Relaxed surfaces of TaNi9Ga2 (P4/mmm)

Miller indices refer to the conventional cell with roughly a = 3.6 Å, c = 10.7 Å. A slab's termination, or an adsorbate's site, needn't be the most stable one. Unless it was free, the lattice is the bulk crystal's, which may come from another functional.

A (001) slab (2 Ga, 9 Ni and 1 Ta atoms, net moment 0.6 μB), relaxed in r2SCAN with the first 4 atoms held:
12
Lattice="3.5864 0 0 0 3.5864 0 0 0 23.7414" pbc="T T F"
Ga 0 0 10.897
Ni 1.793 1.793 10.919
Ni 1.793 0 12.674
Ni 0 1.793 12.674
Ga 0 0 7.474
Ni 1.793 1.793 7.53
Ni 1.793 0 9.192
Ni 0 1.793 9.192
Ta 0 0 14.502
Ni 1.793 1.793 14.506
Ni 1.793 0 16.234
Ni 0 1.793 16.234

A (113) slab (10 Ga, 45 Ni and 5 Ta atoms, net moment 8.5 μB), relaxed in r2SCAN:
60
Lattice="5.0719 0 0 2.536 13.0449 0 0 0 23.202" pbc="T T F"
Ga 2.536 1.412 7.396
Ga 5.072 5.663 7.379
Ni 5.072 10.099 7.448
Ni 3.812 7.856 7.454
Ni 6.332 7.856 7.454
Ta 2.536 10.072 7.515
Ni 5.072 1.388 7.567
Ni 1.267 3.54 7.575
Ni 3.805 3.54 7.575
Ni 2.536 5.692 7.578
Ni 3.816 12.292 7.572
Ni 6.327 12.292 7.572
Ta 5.072 8.61 9.449
Ni 1.28 2.062 9.548
Ni 3.792 2.062 9.548
Ni 1.259 6.386 9.536
Ni 3.812 6.386 9.536
Ni 2.536 8.596 9.512
Ni 3.795 10.8 9.543
Ni 6.348 10.8 9.543
Ga 2.536 4.216 9.575
Ni 5.072 4.228 9.557
Ga 2.536 12.974 9.576
Ni 5.072 12.975 9.568
Ni 1.268 0.606 11.601
Ni 3.804 0.606 11.601
Ga 5.072 2.742 11.582
Ni 2.536 2.762 11.594
Ni 1.261 4.927 11.608
Ni 3.811 4.927 11.608
Ta 2.536 7.129 11.601
Ni 5.072 7.129 11.601
Ni 3.811 9.331 11.594
Ni 6.332 9.331 11.594
Ni 2.536 11.496 11.608
Ga 5.072 11.516 11.62
Ga 2.536 1.283 13.626
Ni 5.072 1.283 13.634
Ga 2.536 10.042 13.627
Ni 5.072 10.03 13.645
Ni 1.277 3.458 13.659
Ni 3.795 3.458 13.659
Ni 2.536 5.662 13.69
Ni 3.812 7.872 13.666
Ni 6.331 7.872 13.666
Ni 3.792 12.196 13.654
Ni 6.352 12.196 13.654
Ta 5.072 5.648 13.753
Ni 1.255 1.966 15.63
Ni 3.816 1.966 15.63
Ni 2.536 8.566 15.624
Ni 3.805 10.718 15.627
Ni 6.339 10.718 15.627
Ni 5.072 12.87 15.635
Ta 2.536 4.186 15.687
Ni 1.26 6.401 15.748
Ni 3.812 6.401 15.748
Ni 5.072 4.159 15.754
Ga 5.072 8.594 15.823
Ga 2.536 12.846 15.806

A (112) slab (10 Ga, 45 Ni and 5 Ta atoms, net moment 7.4 μB), relaxed in r2SCAN with the first 24 atoms held:
60
Lattice="5.0719 0 0 0 11.7479 0 0 0 25.9605" pbc="T T F"
Ni 0 5.249 10.849
Ga 2.536 5.229 10.84
Ni 1.268 3.137 11.244
Ni 3.804 3.137 11.244
Ga 0 1.044 11.648
Ni 2.536 1.025 11.639
Ni 1.268 10.642 12.025
Ni 3.804 10.642 12.025
Ni 0 8.463 12.388
Ta 2.536 8.463 12.388
Ni 1.268 6.284 12.751
Ni 3.804 6.284 12.751
Ga 0 4.135 13.127
Ni 2.536 4.154 13.137
Ni 1.268 2.042 13.531
Ni 3.804 2.042 13.531
Ni 0 11.678 13.926
Ga 2.536 11.697 13.936
Ni 1.268 9.547 14.312
Ni 3.804 9.547 14.312
Ta 0 7.369 14.675
Ni 2.536 7.369 14.675
Ni 1.268 5.19 15.038
Ni 3.804 5.19 15.038
Ni 1.25 0.974 7.589
Ni 3.822 0.974 7.589
Ni 0 10.615 7.771
Ta 2.536 10.613 7.891
Ni 1.255 8.448 8.193
Ni 3.817 8.448 8.193
Ga 0 6.301 8.448
Ni 2.536 6.354 8.657
Ni 1.246 4.262 8.996
Ni 3.826 4.262 8.996
Ga 2.536 2.205 9.273
Ni 0 2.125 9.365
Ni 1.283 11.729 9.761
Ni 3.789 11.729 9.761
Ta 0 9.561 10.03
Ni 2.536 9.537 10.102
Ni 1.259 7.372 10.477
Ni 3.813 7.372 10.477
Ni 0 3.063 15.408
Ga 2.536 3.066 15.396
Ni 1.255 0.984 15.81
Ni 3.817 0.984 15.81
Ga 0 10.608 16.16
Ni 2.536 10.602 16.164
Ni 1.28 8.429 16.634
Ni 3.792 8.429 16.634
Ni 0 6.257 16.946
Ta 2.536 6.26 16.917
Ni 1.258 4.096 17.251
Ni 3.814 4.096 17.251
Ni 2.536 2.005 17.64
Ga 0 2.024 17.82
Ni 1.267 11.669 18.003
Ni 3.805 11.669 18.003
Ni 0 9.574 18.348
Ga 2.536 9.622 18.427

A (100) slab (6 Ga, 27 Ni and 3 Ta atoms, net moment 3.9 μB), relaxed in r2SCAN with the first 12 atoms held:
36
Lattice="3.5864 0 0 0 10.5966 0 0 0 23.866" pbc="T T F"
Ta 0 0 11.036
Ni 1.793 1.809 11.036
Ga 0 3.585 11.036
Ni 1.793 5.298 11.036
Ga 0 7.011 11.036
Ni 1.793 8.788 11.036
Ni 1.793 0 12.83
Ni 0 1.809 12.83
Ni 1.793 3.564 12.83
Ni 0 5.298 12.83
Ni 1.793 7.033 12.83
Ni 0 8.788 12.83
Ta 0 0 7.442
Ni 1.793 1.819 7.525
Ga 0 3.567 7.47
Ni 1.793 5.298 7.542
Ga 0 7.03 7.47
Ni 1.793 8.777 7.525
Ni 1.793 0 9.184
Ni 0 1.767 9.22
Ni 0 5.298 9.242
Ni 0 8.829 9.22
Ni 1.793 3.553 9.256
Ni 1.793 7.044 9.256
Ni 1.793 1.819 14.634
Ga 0 3.564 14.586
Ni 1.793 5.298 14.609
Ga 0 7.033 14.586
Ni 1.793 8.778 14.634
Ta 0 0 14.722
Ni 0 1.877 16.337
Ni 1.793 3.587 16.303
Ni 0 5.298 16.306
Ni 1.793 7.009 16.303
Ni 0 8.719 16.337
Ni 1.793 0 16.416
